Relaxed structures from a DFT study of interstitial O in amorphous In-Ga oxide (In:Ga = 3:1)

They can include metastable forms and reference structures, such as a clean host or a free molecule. Learned potentials proposed many of the starting structures, and made any amorphous part.

A periodic cell (Ga18In54O109), relaxed in r2SCAN:
181
Lattice="13.2832 0 0 0 13.2832 0 0 0 13.2832" pbc="T T T"
O 6.908 4.735 0.024
O 13.18 0.368 0.056
In 0.714 2.523 0.115
In 10.852 2.055 0.166
O 5.125 2.283 0.268
O 3.984 4.759 0.285
O 13.024 5.168 0.303
O 5.717 7.516 0.338
O 10.315 11.45 0.291
O 12.794 11.2 0.577
In 12.306 7.227 0.845
O 5.306 12.688 0.976
Ga 9.321 12.769 1.23
In 3.819 0.976 1.396
In 9.541 5.404 1.359
O 3.012 8.737 1.442
Ga 8.335 8.852 1.45
Ga 11.287 10.101 1.378
O 2.169 12.884 1.422
O 12.249 2.813 1.603
In 6.611 3.412 1.624
O 6.788 9.807 1.62
O 10.541 0.735 1.744
O 7.531 1.541 1.659
In 2.826 10.891 1.802
O 8.567 7.138 2.023
O 1.688 3.155 2.054
In 5.113 8.482 2.071
In 0.164 12.607 2.168
In 3.229 4.693 2.333
O 11.302 5.984 2.448
O 12.209 8.699 2.365
O 9.701 9.63 2.423
In 13.051 4.626 2.457
O 1.429 5.864 2.49
In 6.374 11.627 2.538
O 8.152 4.501 2.676
O 4.963 3.607 2.836
O 11.726 11.437 2.817
O 4.014 6.612 2.931
O 4.546 10.537 2.885
O 8.515 12.318 2.881
O 1.21 10.939 2.981
In 2.125 7.716 3.071
O 3.335 1.149 3.394
In 11.59 1.86 3.413
In 7.917 1.013 3.704
In 7.555 6.206 3.742
In 10.7 7.834 3.674
O 13.273 0.66 3.769
O 6.224 7.919 3.832
O 6.074 13.177 3.899
In 10.021 11.247 4.006
In 1.616 2.302 4.059
In 13.103 10.013 4.09
O 9.731 2.082 4.184
O 12.891 3.439 4.281
O 0.642 8.107 4.393
O 3.533 8.631 4.546
Ga 4.407 0.24 4.554
Ga 4.627 7.05 4.673
O 8.819 7.736 4.769
Ga 4.413 10.265 4.79
O 6.296 10.44 4.849
O 7.072 2.542 4.9
In 5.13 3.514 4.913
O 2.978 3.9 4.881
O 5.733 5.578 4.914
O 11.249 9.563 4.911
Ga 7.381 8.892 5.179
O 3.701 11.969 5.233
O 11.411 6.702 5.31
In 8.978 3.441 5.51
O 8.733 10.381 5.494
O 8.285 5.345 5.554
O 10.964 12.328 5.687
O 0.401 11.229 5.763
O 8.231 0.215 5.89
O 4.561 1.581 5.854
In 13.051 13.246 5.932
O 1.484 1.432 6.007
In 13.277 7.146 6.085
O 11.768 1.657 6.308
O 3.589 6.692 6.311
In 7.259 11.702 6.261
In 12.423 3.665 6.435
O 0.625 5.203 6.486
In 9.734 6.62 6.553
O 6.544 7.973 6.615
O 4.322 9.806 6.709
In 10.497 10.268 6.731
In 2.632 4.89 6.754
In 6.686 1.588 6.875
Ga 3.049 1.689 6.946
O 10.482 4.453 6.871
In 6.555 5.819 6.887
In 10.053 0.575 6.965
O 5.931 3.756 6.988
Ga 3.134 8.375 7
O 1.315 8.621 7.053
O 5.833 12.831 7.242
Ga 0.665 10.361 7.342
In 3.908 11.827 7.334
O 8.755 2.359 7.414
O 10.153 8.393 7.665
O 3.148 3.235 7.948
O 7.446 10.501 8.02
O 12.568 6.899 8.119
O 9.906 11.766 8.123
O 13.07 12.779 8.083
O 3.239 0.366 8.185
O 8.339 5.989 8.172
O 12.282 10.052 8.197
In 5.861 9.173 8.31
O 2.073 11.093 8.257
O 12.949 3.766 8.566
In 9.199 4.073 8.619
O 5.431 5.791 8.726
Ga 11.631 8.333 8.747
O 3.808 8.357 8.799
O 6.083 1.708 8.87
Ga 0.159 5.537 8.979
In 5.457 3.629 9.095
O 2.078 5.44 9.076
O 10.773 0.846 9.23
O 4.834 11.125 9.186
In 1.492 13.124 9.184
Ga 8.498 11.21 9.304
In 11.591 11.983 9.324
In 5.761 13.069 9.497
O 7.868 12.89 9.721
Ga 7.235 6.293 9.845
O 6.948 8.17 9.793
In 12.15 2.342 9.916
In 2.128 3.363 9.875
O 7.387 4.256 9.88
O 0.894 1.679 10.005
In 3.893 6.594 9.951
In 3.071 10.243 9.987
O 10.302 3.606 10.335
O 11.497 8.375 10.525
In 9.143 0.949 10.601
O 4.097 3.481 10.695
O 9.511 10.753 10.743
O 12.994 5.629 10.766
O 1.522 9.227 10.848
O 2.412 12.228 10.758
O 8.647 6.284 11.137
O 12.422 11.562 11.129
O 5.706 6.354 11.226
O 4.387 9.332 11.492
O 5.379 13.265 11.514
In 12.946 9.435 11.708
O 6.802 10.571 11.681
In 8.24 4.143 11.784
O 3.022 6.756 11.799
In 9.9 7.904 11.764
In 6.325 8.499 11.785
O 7.971 2.028 11.869
O 12.318 2.797 12.02
O 1.833 3.815 12.014
In 11.497 4.773 11.958
O 10.565 0.486 12.082
In 1.241 5.84 12.239
Ga 8.542 10.908 12.313
In 5.066 11.418 12.376
Ga 3.708 3.169 12.506
In 2.655 8.706 12.611
Ga 11.761 12.437 12.629
In 1.794 12.7 12.615
O 8.502 9.017 12.869
In 6.63 0.825 13.026
O 2.634 1.569 12.965
Ga 5.394 5.807 12.963
O 10.634 6.391 13.015
O 0.682 7.791 12.983
O 11.385 8.977 13.107
O 3.196 10.974 13.057
O 9.832 3.866 13.212
O 0.726 10.759 13.189
O 8.022 12.483 13.239

A periodic cell (Ga18In54O109), relaxed in HSE06:
181
Lattice="13.2832 0 0 0 13.2832 0 0 0 13.2832" pbc="T T T"
O 13.179 0.368 0.03
O 6.897 4.712 0.007
In 10.859 2.079 0.139
In 0.715 2.518 0.092
O 5.116 2.265 0.266
O 3.988 4.748 0.275
O 13.015 5.195 0.289
O 10.325 11.474 0.31
O 5.698 7.508 0.357
O 12.793 11.217 0.576
In 12.282 7.247 0.824
O 5.297 12.692 0.972
Ga 9.33 12.775 1.236
In 3.808 0.962 1.38
In 9.559 5.428 1.354
O 3.016 8.736 1.444
Ga 11.282 10.118 1.383
O 2.157 12.873 1.424
Ga 8.343 8.854 1.505
O 12.266 2.822 1.57
In 6.605 3.417 1.621
O 10.508 0.789 1.722
O 7.505 1.552 1.667
O 6.794 9.79 1.708
In 2.831 10.885 1.816
O 1.7 3.152 2.044
O 8.642 7.156 2.096
In 5.111 8.479 2.095
In 0.167 12.596 2.177
In 3.238 4.689 2.313
In 13.059 4.636 2.432
O 11.319 5.98 2.429
O 12.181 8.696 2.361
O 9.706 9.663 2.449
O 1.448 5.846 2.5
In 6.374 11.64 2.521
O 8.139 4.535 2.64
O 4.978 3.641 2.843
O 11.727 11.45 2.829
O 4.014 6.601 2.94
O 4.549 10.553 2.893
O 8.535 12.34 2.894
O 1.201 10.924 2.963
In 2.14 7.7 3.068
O 3.353 1.141 3.375
In 11.584 1.883 3.371
O 13.248 0.671 3.743
In 7.921 1.02 3.7
In 10.687 7.849 3.672
In 7.565 6.204 3.759
O 6.231 7.893 3.841
O 6.091 13.168 3.892
In 1.622 2.301 4.029
In 10.03 11.254 4.023
In 13.105 10.008 4.085
O 9.741 2.082 4.196
O 12.878 3.441 4.248
O 0.656 8.111 4.374
Ga 4.423 0.236 4.541
O 3.566 8.627 4.524
Ga 4.63 7.036 4.679
O 8.818 7.743 4.801
Ga 4.429 10.263 4.802
O 7.081 2.535 4.903
In 5.139 3.511 4.916
O 2.992 3.862 4.899
O 5.733 5.569 4.945
O 11.257 9.58 4.912
O 6.305 10.427 4.894
Ga 7.374 8.881 5.204
O 3.737 11.971 5.247
O 11.409 6.735 5.305
In 8.974 3.442 5.512
O 8.747 10.391 5.513
O 8.286 5.341 5.554
O 0.394 11.245 5.746
O 10.958 12.335 5.729
O 4.581 1.573 5.841
O 8.233 0.218 5.928
O 1.5 1.412 5.949
In 13.059 13.262 5.912
In 0 7.149 6.062
O 11.789 1.668 6.317
O 3.565 6.686 6.302
In 7.279 11.695 6.286
In 12.409 3.684 6.404
O 0.622 5.204 6.43
In 9.736 6.626 6.546
O 6.532 7.958 6.631
In 2.614 4.881 6.733
O 4.311 9.802 6.72
In 10.509 10.261 6.737
O 10.477 4.468 6.848
In 10.067 0.612 6.945
In 6.694 1.586 6.878
Ga 3.048 1.699 6.902
In 6.556 5.804 6.904
O 5.946 3.734 7.007
Ga 3.134 8.366 7.007
O 1.323 8.635 7.012
Ga 0.691 10.372 7.316
In 3.927 11.832 7.345
O 5.858 12.824 7.267
O 8.773 2.381 7.41
O 10.19 8.384 7.661
O 3.121 3.232 7.917
O 7.435 10.497 8.043
O 3.235 0.376 8.138
O 12.619 6.921 8.109
O 13.126 12.814 8.063
O 8.338 5.991 8.168
O 12.315 10.058 8.18
O 9.938 11.698 8.193
In 5.848 9.171 8.304
O 2.086 11.1 8.252
O 12.903 3.793 8.526
In 9.211 4.092 8.611
O 5.433 5.762 8.743
Ga 11.666 8.34 8.743
O 3.801 8.343 8.799
O 6.154 1.683 8.888
Ga 0.154 5.534 8.974
In 5.501 3.601 9.114
O 2.069 5.42 9.07
O 10.778 0.865 9.222
O 4.825 11.13 9.198
In 1.53 13.165 9.178
Ga 8.537 11.113 9.339
In 11.665 12.02 9.265
In 5.837 13.035 9.502
O 6.883 8.168 9.807
O 7.918 12.786 9.828
In 12.149 2.384 9.895
In 2.155 3.37 9.864
O 7.406 4.265 9.886
Ga 7.231 6.303 9.854
In 3.891 6.587 9.943
O 0.893 1.721 9.954
In 3.051 10.249 9.985
O 10.316 3.649 10.317
O 11.509 8.353 10.52
In 9.154 0.93 10.602
O 4.108 3.44 10.682
O 12.993 5.613 10.757
O 9.385 10.481 10.807
O 2.377 12.241 10.764
O 1.5 9.263 10.861
O 8.631 6.317 11.14
O 12.336 11.549 11.113
O 5.68 6.352 11.238
O 4.325 9.331 11.492
O 5.413 13.256 11.504
In 9.87 7.972 11.747
In 12.921 9.44 11.695
In 8.247 4.15 11.782
O 2.982 6.76 11.764
In 6.243 8.483 11.791
O 6.717 10.522 11.812
O 7.987 2.026 11.856
O 12.316 2.82 12
O 1.842 3.814 12.007
In 11.489 4.802 11.952
O 10.561 0.5 12.084
In 1.224 5.836 12.223
Ga 8.466 10.86 12.36
In 5.011 11.449 12.383
Ga 3.707 3.155 12.499
In 2.62 8.698 12.609
Ga 11.745 12.442 12.627
In 1.766 12.683 12.626
O 8.492 9 12.947
In 6.64 0.828 13.023
O 2.624 1.563 12.966
Ga 5.399 5.799 12.972
O 10.616 6.423 12.991
O 0.669 7.788 12.978
O 11.383 9.001 13.104
O 3.168 10.982 13.073
O 9.837 3.889 13.203
O 0.672 10.771 13.17
O 8.015 12.469 13.262

A periodic cell (Ga18In54O109, charge -1, net moment 1 μB), relaxed in r2SCAN:
181
Lattice="13.2832 0 0 0 13.2832 0 0 0 13.2832" pbc="T T T"
In 10.971 2.079 0.133
In 0.776 2.593 0.07
O 6.96 4.744 0.055
O 5.096 2.31 0.22
O 7.842 12.416 0.2
O 4.018 4.789 0.297
O 12.934 5.281 0.338
O 12.835 11.127 0.301
O 10.209 11.484 0.292
O 5.685 7.535 0.424
In 12.185 7.322 0.811
O 5.07 12.717 0.911
Ga 9.327 12.871 1.228
Ga 11.337 10.221 1.328
In 3.658 1.213 1.434
O 2.093 13.021 1.387
O 12.496 2.802 1.528
In 9.549 5.325 1.453
O 3.023 8.827 1.495
Ga 8.357 8.827 1.546
In 6.551 3.367 1.583
O 7.499 1.516 1.669
O 10.536 0.859 1.756
O 6.823 9.783 1.789
O 2.053 2.933 1.937
In 2.916 11.092 1.879
In 0.087 12.612 2.025
O 8.593 7.1 2.114
In 5.085 8.553 2.146
In 6.402 11.739 2.282
In 3.252 4.677 2.352
O 12.229 8.785 2.352
In 12.907 4.709 2.5
O 1.421 5.771 2.508
O 11.311 6.191 2.491
O 9.738 9.638 2.468
O 4.941 3.513 2.838
O 7.957 4.532 2.752
O 11.72 11.494 2.774
O 4.612 10.644 2.923
O 1.181 10.989 2.861
O 8.572 12.346 2.892
O 3.996 6.589 2.959
In 2.112 7.689 3.018
O 10.562 4.03 3.074
In 11.62 1.992 3.357
O 3.317 1.03 3.458
O 13.249 0.676 3.698
In 7.861 0.924 3.74
In 10.68 7.971 3.718
In 7.5 6.338 3.79
O 6.057 13.123 3.804
O 6.176 7.968 3.911
In 1.652 2.273 4.02
In 13.158 10.046 4.048
In 10.048 11.296 4.03
O 13.069 3.455 4.256
O 9.812 1.805 4.431
O 0.667 8.126 4.36
In 8.973 3.715 4.549
O 3.565 8.673 4.456
Ga 4.456 0.192 4.575
Ga 4.585 7.069 4.706
O 7.139 2.593 4.814
O 8.809 7.804 4.839
Ga 4.455 10.269 4.831
In 5.174 3.506 4.914
O 3.032 3.884 4.891
O 11.304 9.666 4.933
O 5.715 5.595 4.956
O 6.299 10.435 5.046
O 11.431 6.79 5.307
Ga 7.379 8.927 5.288
O 3.739 11.954 5.305
O 8.342 5.362 5.526
O 8.776 10.429 5.546
O 0.454 11.273 5.694
O 10.966 12.425 5.723
In 13.115 0.014 5.853
O 8.13 0.226 5.859
O 4.672 1.561 5.853
O 1.581 1.398 5.963
In 0.011 7.22 6.089
O 11.947 1.756 6.349
O 3.546 6.734 6.32
In 12.46 3.77 6.435
O 0.654 5.273 6.436
In 7.317 11.691 6.397
In 10.045 0.91 6.534
In 9.794 6.595 6.599
In 2.64 4.893 6.729
O 6.547 7.957 6.691
O 4.296 9.763 6.764
In 10.51 10.269 6.78
Ga 3.126 1.692 6.913
In 6.799 1.659 6.921
In 6.589 5.806 6.907
O 5.988 3.738 7.001
O 10.586 4.557 6.979
O 1.308 8.694 7.031
Ga 3.103 8.374 7.098
Ga 0.677 10.456 7.306
O 5.88 12.828 7.339
In 3.962 11.817 7.393
O 8.795 2.181 7.686
O 10.204 8.38 7.702
O 3.167 3.246 7.923
O 13.217 12.777 7.975
O 12.641 6.971 8.142
O 7.436 10.478 8.13
O 3.296 0.39 8.177
O 8.329 5.999 8.169
O 12.32 10.09 8.156
O 2.099 11.106 8.267
O 9.908 11.617 8.272
In 5.827 9.166 8.359
In 9.2 4.053 8.533
O 13.1 3.822 8.608
O 5.432 5.795 8.747
Ga 11.687 8.392 8.794
O 6.137 1.7 8.92
O 3.743 8.335 8.893
Ga 0.184 5.617 9.031
In 5.486 3.619 9.11
O 2.099 5.485 9.079
In 11.667 12.152 9.169
In 1.561 13.174 9.173
O 10.909 0.889 9.335
O 4.817 11.087 9.258
Ga 8.555 11.063 9.44
In 5.88 13.024 9.516
In 2.098 3.407 9.834
In 12.187 2.433 9.918
O 7.388 4.28 9.885
Ga 7.218 6.307 9.866
O 6.872 8.185 9.875
O 0.924 1.691 10.037
In 3.879 6.53 10.014
In 2.989 10.209 9.993
O 7.939 12.73 9.999
O 10.281 3.662 10.333
In 9.176 1.022 10.523
O 11.518 8.406 10.569
O 4.07 3.6 10.661
O 12.964 5.704 10.798
O 2.412 12.251 10.781
O 9.289 10.327 10.928
O 1.387 9.391 10.969
O 12.33 11.624 11.02
O 8.633 6.315 11.127
O 5.666 6.369 11.287
O 5.308 0.003 11.474
O 4.274 9.42 11.587
In 9.791 8.029 11.722
O 7.924 2.016 11.824
In 8.267 4.139 11.77
O 2.923 6.859 11.81
In 12.814 9.614 11.815
In 11.419 4.862 11.947
In 6.234 8.536 11.868
O 6.615 10.601 11.927
O 12.345 2.905 11.991
O 1.836 3.927 12.011
O 10.454 0.473 12.171
In 1.171 5.932 12.292
In 4.781 11.482 12.317
Ga 3.7 3.248 12.46
Ga 8.385 10.859 12.469
Ga 11.723 12.407 12.596
In 1.722 12.843 12.585
In 2.552 8.784 12.687
O 2.626 1.604 12.804
In 6.565 0.807 12.976
Ga 5.447 5.828 13.033
O 10.511 6.432 13.042
O 8.362 8.954 12.986
O 0.617 7.911 13.074
O 11.232 9.005 13.125
O 2.853 11.009 13.094
O 9.837 3.851 13.234
O 13.118 0.418 13.264

A periodic cell (Ga18In54O109, charge -1, net moment 1 μB), relaxed in HSE06:
181
Lattice="13.2832 0 0 0 13.2832 0 0 0 13.2832" pbc="T T T"
O 13.139 0.4 0.013
O 6.942 4.715 0.034
In 0.769 2.593 0.075
In 10.963 2.103 0.17
O 5.071 2.29 0.24
O 7.898 12.434 0.15
O 4.023 4.783 0.271
O 12.961 5.28 0.329
O 12.874 11.113 0.301
O 10.257 11.471 0.319
O 5.674 7.528 0.404
In 12.204 7.316 0.819
O 5.11 12.704 0.905
Ga 9.363 12.853 1.219
Ga 11.371 10.207 1.34
In 3.654 1.179 1.428
O 2.116 12.982 1.403
O 12.489 2.814 1.536
In 9.561 5.35 1.45
O 3.026 8.806 1.49
In 6.53 3.381 1.587
Ga 8.378 8.831 1.559
O 7.457 1.534 1.673
O 10.515 0.883 1.776
O 6.833 9.766 1.812
O 2.031 2.961 1.946
In 2.9 11.038 1.877
O 8.597 7.099 2.116
In 5.098 8.528 2.138
In 0.107 12.601 2.05
In 3.255 4.697 2.302
In 6.385 11.705 2.297
O 12.237 8.775 2.36
In 12.952 4.716 2.477
O 1.446 5.787 2.508
O 11.325 6.145 2.485
O 9.758 9.628 2.486
O 7.946 4.551 2.741
O 4.939 3.59 2.842
O 11.733 11.494 2.778
O 4.599 10.61 2.915
O 1.19 10.984 2.89
O 8.572 12.337 2.874
O 4 6.599 2.967
In 2.13 7.692 3.039
O 10.506 4.012 3.082
O 3.336 1.069 3.447
In 11.631 1.992 3.37
O 13.248 0.683 3.693
In 7.832 0.902 3.709
In 10.708 7.964 3.716
In 7.518 6.347 3.8
O 6.04 13.099 3.788
O 6.182 7.957 3.906
In 1.651 2.293 4.016
In 10.052 11.29 4.024
In 13.157 10.043 4.058
O 13.055 3.475 4.235
O 9.773 1.829 4.374
O 0.679 8.132 4.365
In 8.874 3.691 4.541
O 3.574 8.664 4.497
Ga 4.447 0.196 4.568
Ga 4.601 7.061 4.712
O 7.082 2.568 4.772
O 8.818 7.804 4.839
Ga 4.466 10.266 4.835
In 5.145 3.516 4.913
O 3.023 3.862 4.933
O 11.304 9.68 4.932
O 5.733 5.595 4.97
O 6.309 10.426 5.046
O 11.442 6.82 5.315
Ga 7.387 8.921 5.295
O 3.755 11.951 5.305
O 8.364 5.357 5.526
O 8.782 10.437 5.555
O 0.423 11.288 5.707
O 10.947 12.458 5.696
O 8.098 0.227 5.837
O 4.66 1.556 5.848
In 13.104 0.028 5.859
O 1.571 1.391 5.934
In 0.023 7.218 6.091
O 11.923 1.785 6.282
O 3.547 6.719 6.323
In 10.017 0.948 6.427
In 12.443 3.789 6.442
O 0.649 5.272 6.436
In 7.31 11.691 6.391
In 9.805 6.599 6.6
In 2.628 4.893 6.74
O 6.542 7.954 6.689
O 4.305 9.78 6.773
In 10.515 10.258 6.778
Ga 3.107 1.701 6.892
In 6.791 1.671 6.898
In 6.588 5.799 6.916
O 5.972 3.735 6.995
O 1.328 8.7 7.002
O 10.639 4.642 7.064
Ga 3.118 8.376 7.072
Ga 0.687 10.444 7.296
O 5.88 12.821 7.344
In 3.958 11.829 7.396
O 8.805 2.294 7.502
O 10.23 8.372 7.695
O 3.135 3.241 7.914
O 13.196 12.842 7.994
O 3.266 0.392 8.15
O 12.333 10.092 8.144
O 7.428 10.487 8.127
O 8.314 5.995 8.167
O 12.699 7.003 8.158
In 5.822 9.177 8.348
O 2.088 11.12 8.266
O 9.938 11.582 8.284
In 9.218 4.063 8.535
O 13.07 3.819 8.6
O 5.424 5.768 8.752
Ga 11.705 8.398 8.794
O 6.169 1.698 8.899
O 3.74 8.341 8.875
Ga 0.177 5.602 9.029
In 5.512 3.609 9.12
O 2.095 5.462 9.09
In 11.667 12.18 9.174
In 1.555 13.197 9.175
O 4.801 11.107 9.26
O 10.887 0.903 9.427
Ga 8.565 11.055 9.427
In 5.899 13.032 9.51
In 2.119 3.398 9.836
In 12.181 2.451 9.935
O 7.403 4.28 9.891
Ga 7.224 6.311 9.866
O 6.829 8.181 9.866
O 0.918 1.717 10.021
In 3.876 6.549 9.987
In 2.975 10.227 9.989
O 7.951 12.723 9.981
O 10.291 3.711 10.342
In 9.189 0.943 10.642
O 11.504 8.422 10.566
O 4.082 3.519 10.657
O 12.965 5.685 10.796
O 2.362 12.262 10.787
O 9.249 10.318 10.93
O 1.384 9.42 10.985
O 12.287 11.62 11.027
O 8.616 6.336 11.142
O 5.65 6.367 11.272
O 5.348 13.262 11.473
O 4.252 9.424 11.569
In 9.803 8.022 11.742
O 7.928 2.01 11.846
In 8.279 4.134 11.768
O 2.907 6.861 11.771
In 6.193 8.523 11.848
In 12.808 9.615 11.811
O 12.333 2.895 12.01
O 1.843 3.914 12.015
In 11.431 4.86 11.955
O 6.589 10.558 12
O 10.468 0.467 12.256
In 1.173 5.924 12.268
In 4.785 11.481 12.319
Ga 3.695 3.224 12.46
Ga 8.367 10.838 12.472
Ga 11.748 12.394 12.627
In 1.72 12.822 12.608
In 2.546 8.772 12.673
O 2.605 1.59 12.831
In 6.564 0.801 13.001
Ga 5.454 5.818 13.012
O 10.535 6.428 13.037
O 8.398 8.96 13.008
O 0.627 7.892 13.062
O 11.262 8.994 13.132
O 2.878 11.007 13.098
O 9.834 3.866 13.245

A periodic cell (Ga18In54O109, charge -2), relaxed in r2SCAN:
181
Lattice="13.2832 0 0 0 13.2832 0 0 0 13.2832" pbc="T T T"
O 6.894 4.722 0.025
In 10.974 2.098 0.142
In 0.773 2.632 0.077
O 5.084 2.309 0.215
O 7.834 12.41 0.209
O 3.975 4.789 0.299
O 12.939 5.273 0.338
O 12.848 11.154 0.292
O 10.21 11.491 0.284
O 5.642 7.539 0.417
In 12.2 7.364 0.812
O 5.067 12.716 0.908
Ga 9.325 12.868 1.23
Ga 11.366 10.251 1.33
In 3.645 1.235 1.441
O 2.092 13.04 1.369
O 12.521 2.797 1.525
In 9.651 5.308 1.523
O 3.002 8.827 1.508
Ga 8.366 8.808 1.55
In 6.549 3.366 1.577
O 10.519 0.863 1.744
O 7.476 1.503 1.681
O 6.831 9.771 1.797
O 2.077 2.903 1.939
In 2.904 11.104 1.881
In 0.081 12.661 2.028
O 8.555 7.068 2.07
In 5.076 8.556 2.153
O 12.307 8.895 2.341
In 6.405 11.736 2.269
In 3.22 4.662 2.368
O 11.336 6.341 2.438
O 9.756 9.623 2.462
In 12.772 4.737 2.558
O 1.369 5.734 2.556
O 7.954 4.527 2.724
O 4.931 3.505 2.829
O 11.698 11.558 2.762
O 4.611 10.646 2.913
O 1.2 11.09 2.916
O 8.568 12.331 2.892
O 10.587 3.923 3.04
O 3.977 6.567 2.962
In 2.092 7.655 3.011
In 11.566 2.007 3.348
O 3.302 1.014 3.467
O 13.222 0.705 3.711
In 10.735 7.991 3.699
In 7.862 0.902 3.762
In 7.522 6.322 3.778
O 6.057 13.102 3.81
O 6.182 7.948 3.902
In 1.626 2.272 4.02
In 13.177 10.062 4.03
In 10.055 11.296 4.03
O 13.071 3.46 4.296
In 9.012 3.679 4.449
O 0.684 8.142 4.375
O 3.583 8.664 4.433
O 9.797 1.721 4.493
Ga 4.452 0.182 4.573
Ga 4.592 7.057 4.698
O 7.146 2.589 4.807
O 8.828 7.79 4.817
Ga 4.459 10.26 4.823
In 5.184 3.494 4.902
O 3.04 3.879 4.892
O 11.319 9.678 4.928
O 5.728 5.585 4.951
O 6.302 10.413 5.042
O 11.456 6.782 5.293
Ga 7.394 8.909 5.274
O 3.743 11.94 5.305
O 8.385 5.314 5.501
O 8.777 10.418 5.543
O 0.452 11.278 5.697
O 10.962 12.407 5.748
In 13.102 0.018 5.857
O 8.106 0.209 5.896
O 4.675 1.551 5.852
O 1.577 1.398 5.968
In 0.023 7.222 6.093
O 3.55 6.734 6.312
O 11.949 1.744 6.427
In 12.476 3.756 6.443
In 7.306 11.67 6.4
In 10.034 0.901 6.548
O 0.662 5.278 6.475
In 9.814 6.573 6.575
In 2.651 4.89 6.726
O 6.564 7.944 6.683
O 4.301 9.751 6.76
In 10.513 10.267 6.776
Ga 3.127 1.687 6.908
In 6.802 1.658 6.925
In 6.616 5.788 6.891
O 5.987 3.732 6.999
O 1.313 8.7 7.037
O 10.644 4.588 7.056
Ga 3.103 8.368 7.101
Ga 0.672 10.465 7.309
O 5.868 12.81 7.346
In 3.96 11.806 7.393
O 8.793 2.165 7.73
O 10.213 8.367 7.68
O 3.167 3.239 7.921
O 13.226 12.746 7.977
O 12.658 6.983 8.146
O 7.435 10.471 8.138
O 3.29 0.382 8.17
O 8.336 5.991 8.158
O 12.317 10.085 8.157
O 2.104 11.097 8.271
O 9.905 11.607 8.275
In 5.831 9.151 8.351
In 9.21 4.052 8.54
O 13.154 3.808 8.632
O 5.446 5.797 8.738
Ga 11.681 8.388 8.791
O 6.112 1.694 8.913
O 3.746 8.328 8.893
Ga 0.2 5.621 9.021
In 5.49 3.621 9.112
O 2.118 5.492 9.068
In 11.662 12.151 9.167
In 1.563 13.163 9.176
O 10.914 0.882 9.341
O 4.817 11.077 9.258
Ga 8.551 11.074 9.445
In 5.878 13.018 9.516
In 2.082 3.402 9.823
In 12.19 2.427 9.92
O 7.39 4.279 9.889
Ga 7.212 6.303 9.857
O 6.868 8.183 9.875
O 0.925 1.67 10.043
In 3.877 6.52 10.011
In 2.994 10.202 9.995
O 7.94 12.746 9.99
O 10.284 3.646 10.336
In 9.175 1.05 10.517
O 11.507 8.422 10.564
O 4.064 3.608 10.653
O 12.97 5.718 10.785
O 2.421 12.249 10.786
O 9.284 10.338 10.931
O 1.385 9.396 10.966
O 12.331 11.638 11.018
O 8.618 6.32 11.124
O 5.65 6.374 11.284
O 5.312 0 11.473
O 4.274 9.423 11.59
In 9.797 8.018 11.735
O 7.915 2.026 11.826
In 8.262 4.16 11.789
O 2.918 6.863 11.807
In 12.811 9.63 11.809
In 6.233 8.532 11.87
O 6.612 10.599 11.936
O 12.347 2.91 11.985
O 1.828 3.935 11.986
In 11.435 4.869 11.954
O 10.451 0.493 12.167
In 1.164 5.935 12.295
In 4.776 11.484 12.322
Ga 3.69 3.249 12.451
Ga 8.386 10.855 12.477
Ga 11.722 12.429 12.592
In 1.713 12.859 12.578
In 2.553 8.787 12.691
O 2.614 1.62 12.792
In 6.562 0.811 12.98
Ga 5.404 5.828 13.029
O 10.533 6.44 13.019
O 8.361 8.953 12.986
O 0.626 7.921 13.065
O 11.236 9.029 13.122
O 2.847 11.009 13.099
O 9.836 3.868 13.236
O 13.111 0.434 13.257
